Relaxed crystal structures

MgTaPd6 (P4/mmm), relaxed in r2SCAN:
{"group": "P4/mmm", "cell": {"a": 3.941, "c": 7.825}, "sites": [["Mg", "1a", 0, 0, 0], ["Ta", "1b", 0, 0, 0.5], ["Pd", "1c", 0.5, 0.5, 0], ["Pd", "1d", 0.5, 0.5, 0.5], ["Pd", "4i", 0, 0.5, 0.2575]]}

MgPd6Pb (P4/mmm), relaxed in r2SCAN:
{"group": "P4/mmm", "cell": {"a": 5.671, "c": 3.996}, "sites": [["Mg", "1a", 0, 0, 0], ["Pd", "2f", 0, 0.5, 0], ["Pd", "4k", 0.245, 0.245, 0.5], ["Pb", "1c", 0.5, 0.5, 0]]}

Pr2MgPd2 (P4/mbm), relaxed in r2SCAN:
{"group": "P4/mbm", "cell": {"a": 7.806, "c": 4.006}, "sites": [["Pr", "4g", 0.1723, 0.6723, 0], ["Mg", "2b", 0, 0, 0.5], ["Pd", "4h", 0.371, 0.871, 0.5]]}
